Relaxed structures: P21/c Co2Al9(001) on P-6m2 MoP(10-10)

1 cell of Co2Al9(001) on 4 of MoP(10-10), with [100] along [0001]; the film is strained by +3.9% and +3.8% in the plane and −1.7% along its normal. The learned potential PET-MAD placed the film on the substrate, for up to three pairs of terminations. DFT then relaxed up to 6 Å on each side of the interface, with the rest of the substrate held and the rest of the film rigid, and the same atoms of each slab alone.

The interface (27 Al, 6 Co, 20 Mo and 20 P atoms), relaxed in r2SCAN+rVV10:
73
Lattice="6.3599 0 0 0 6.4584 0 0 0 38.4" pbc="T T F"
Mo 3.179 3.227 7.081
Mo 6.359 3.227 7.081
Mo 3.179 6.456 7.081
Mo 6.359 6.456 7.081
P 1.589 1.611 7.785
P 4.769 1.611 7.785
P 1.589 4.84 7.785
P 4.769 4.84 7.785
Mo 3.179 1.614 9.689
Mo 6.359 1.614 9.689
Mo 3.179 4.843 9.689
Mo 6.359 4.843 9.689
P 1.587 0.001 10.614
P 4.767 0.001 10.614
P 1.587 3.23 10.614
P 4.767 3.23 10.614
Mo 0 0 12.481
Mo 3.18 0 12.481
Mo 0 3.229 12.481
Mo 3.18 3.229 12.481
P 1.59 1.615 13.413
P 4.77 1.615 13.413
P 1.59 4.844 13.413
P 4.77 4.844 13.413
Mo 3.175 1.622 15.267
Mo 6.355 1.618 15.269
Mo 3.175 4.839 15.281
Mo 6.355 4.848 15.275
P 1.599 0.014 16.209
P 4.748 0.014 16.19
P 1.589 3.226 16.21
P 4.757 3.22 16.192
Mo 6.353 0.022 18.036
Mo 0.007 3.191 18.026
Mo 3.154 3.234 18.047
Mo 3.147 0.009 18.087
P 4.83 4.819 18.817
P 4.736 1.604 19.029
P 1.588 4.861 19.139
P 1.44 1.617 19.321
Co 3.586 4.872 20.462
Al 6.019 6.065 20.697
Al 3.139 0.676 20.915
Al 5.077 2.921 21.004
Al 1.663 3.822 21.29
Co 0.877 1.623 21.621
Al 3.978 4.815 22.768
Al 5.306 0.905 22.957
Al 1.474 6.109 22.968
Al 2.832 2.094 23.132
Al 0.259 3.281 23.453
Co 3.527 0.104 24.447
Al 2.49 4.329 24.948
Al 5.718 5.465 24.897
Al 1.307 1.064 25.271
Al 4.534 2.2 25.293
Co 0.356 3.313 25.828
Al 3.554 0.089 26.836
Al 1.017 5.348 27.125
Al 2.392 2.855 27.18
Al 4.874 4.088 27.161
Al 6.209 1.611 27.599
Co 3.051 4.846 28.534
Al 2.092 0.614 29.119
Al 5.218 5.948 29.085
Al 4.019 2.66 29.335
Al 0.888 3.864 29.318
Co 6.252 1.641 30.085
Al 3.098 4.852 30.943
Al 0.534 6.04 31.233
Al 4.268 0.886 31.316
Al 1.914 2.223 31.31
Al 5.591 3.622 31.383

The strained slab of P21/c Co2Al9(001) alone (27 Al and 6 Co atoms), relaxed in r2SCAN+rVV10:
33
Lattice="6.3599 0 0 0 6.4584 0 0 0 24" pbc="T T F"
Co 3.916 4.894 6.516
Al 2.376 0.169 6.627
Al 5.609 0.015 6.65
Al 5.486 3.214 6.893
Al 2.16 3.409 6.903
Co 0.744 1.599 7.671
Al 3.971 4.872 8.761
Al 1.387 6.057 9.107
Al 5.418 0.959 9.247
Al 2.693 1.999 9.21
Al 0.361 3.394 9.438
Co 3.491 0.115 10.487
Al 2.5 4.315 11.005
Al 5.649 5.392 10.97
Al 1.256 1.048 11.382
Al 4.452 2.248 11.371
Co 0.321 3.312 11.897
Al 3.519 0.088 12.906
Al 2.357 2.854 13.25
Al 4.839 4.087 13.231
Al 0.982 5.347 13.194
Al 6.174 1.61 13.668
Co 3.015 4.845 14.603
Al 2.057 0.613 15.189
Al 5.183 5.947 15.155
Al 3.984 2.659 15.404
Al 0.852 3.863 15.387
Co 6.216 1.64 16.155
Al 3.063 4.851 17.013
Al 0.499 6.039 17.302
Al 4.232 0.885 17.386
Al 1.879 2.222 17.379
Al 5.556 3.621 17.453

The interface (27 Al, 6 Co, 20 Mo and 20 P atoms), relaxed in r2SCAN+rVV10:
73
Lattice="6.3599 0 0 0 6.4584 0 0 0 38.4" pbc="T T F"
Mo 3.179 3.227 6.839
Mo 6.359 3.227 6.839
Mo 3.179 6.456 6.839
Mo 6.359 6.456 6.839
P 1.589 1.611 7.542
P 4.769 1.611 7.542
P 1.589 4.84 7.542
P 4.769 4.84 7.542
Mo 3.179 1.614 9.447
Mo 6.359 1.614 9.447
Mo 3.179 4.843 9.447
Mo 6.359 4.843 9.447
P 1.587 0.001 10.372
P 4.767 0.001 10.372
P 1.587 3.23 10.372
P 4.767 3.23 10.372
Mo 0 0 12.238
Mo 3.18 0 12.238
Mo 0 3.229 12.238
Mo 3.18 3.229 12.238
P 1.59 1.615 13.17
P 4.77 1.615 13.17
P 1.59 4.844 13.17
P 4.77 4.844 13.17
Mo 0.003 1.61 15.032
Mo 3.183 1.612 15.032
Mo 0.005 4.839 15.031
Mo 3.183 4.835 15.03
P 1.596 6.45 15.947
P 1.591 3.226 15.955
P 4.778 3.229 15.966
P 4.776 6.449 15.952
Mo 3.183 3.235 17.819
Mo 6.359 3.231 17.795
Mo 0.006 6.446 17.785
Mo 3.206 6.425 17.797
P 1.602 1.59 18.703
P 4.753 1.613 18.823
P 1.599 4.846 18.803
P 4.785 4.84 18.93
Al 3.74 0.253 20.598
Al 0.065 1.513 20.612
Al 2.671 2.932 20.561
Al 1.304 5.42 21.055
Al 5.122 4.293 21.266
Co 1.982 1.04 22.11
Al 4.218 2.086 22.645
Al 0.998 3.229 22.705
Al 6.074 0.07 22.932
Al 3.126 5.413 22.997
Co 5.2 4.252 23.631
Al 2.031 1.021 24.508
Al 5.868 2.256 24.886
Al 3.349 3.467 24.884
Al 0.892 4.721 24.95
Al 4.728 5.932 25.296
Co 1.561 2.712 26.28
Al 0.618 0.467 26.792
Al 3.761 1.598 26.784
Al 5.733 3.682 27.136
Al 2.588 4.801 27.189
Co 4.783 5.937 27.675
Al 1.522 2.746 28.685
Al 2.906 0.346 28.973
Al 5.509 1.362 28.961
Al 0.555 5.415 29.024
Al 4.293 4.26 29.377
Co 1.143 0.971 30.464
Al 6.111 2.87 31.134
Al 2.803 2.568 31.174
Al 5.782 6.038 31.418
Al 2.558 5.766 31.469
Co 4.306 4.276 31.62

The strained slab of P21/c Co2Al9(001) alone (27 Al and 6 Co atoms), relaxed in r2SCAN+rVV10:
33
Lattice="6.3599 0 0 0 6.4584 0 0 0 24" pbc="T T F"
Al 2.716 3.022 6.521
Al 4.033 0.278 6.573
Al 6.341 1.592 6.587
Al 1.391 5.37 6.657
Al 5.213 4.224 6.978
Co 2.032 0.999 7.789
Al 4.25 2.01 8.595
Al 1.053 3.22 8.6
Al 3.072 5.306 8.798
Al 6.21 6.427 8.78
Co 5.242 4.198 9.396
Al 2.083 0.981 10.299
Al 5.908 2.212 10.741
Al 3.421 3.458 10.764
Al 0.92 4.702 10.809
Al 4.744 5.917 11.081
Co 1.596 2.674 12.107
Al 0.653 0.429 12.619
Al 3.796 1.56 12.611
Al 5.769 3.644 12.963
Al 2.624 4.763 13.016
Co 4.818 5.899 13.502
Al 1.557 2.708 14.512
Al 2.942 0.308 14.8
Al 5.544 1.324 14.788
Al 0.591 5.377 14.851
Al 4.329 4.222 15.204
Co 1.179 0.933 16.291
Al 2.838 2.53 17.001
Al 6.146 2.832 16.961
Al 5.817 6 17.245
Al 2.593 5.728 17.296
Co 4.341 4.237 17.447
